Relaxed structures: Fm-3m Pt(110) on F-43m AlP(110)

2 cells of Pt(110) on 1 of AlP(110), with [001] along [1-10]; the film is strained by −1.8% and −1.8% in the plane and +3.3% along its normal. The learned potential PET-MAD placed the film on the substrate, for up to three pairs of terminations. DFT then relaxed up to 6 Å on each side of the interface, with the rest of the substrate held and the rest of the film rigid, and the same atoms of each slab alone.

The strained slab of Fm-3m Pt(110) alone (Pt18), relaxed in r2SCAN+rVV10:
18
Lattice="3.8633 0 0 0 5.4636 0 0 0 25.6" pbc="T T F"
Pt 1.89 2.477 7.227
Pt 1.89 5.209 7.227
Pt 3.822 1.111 8.486
Pt 3.822 3.843 8.486
Pt 1.89 2.478 9.976
Pt 1.89 5.21 9.976
Pt 3.821 1.112 11.388
Pt 3.821 3.844 11.388
Pt 1.889 2.479 12.805
Pt 1.889 5.21 12.805
Pt 3.82 1.112 14.222
Pt 3.82 3.844 14.222
Pt 1.889 2.478 15.664
Pt 1.889 5.21 15.664
Pt 3.824 1.11 17.169
Pt 3.824 3.841 17.169
Pt 1.893 2.474 18.428
Pt 1.893 5.206 18.428
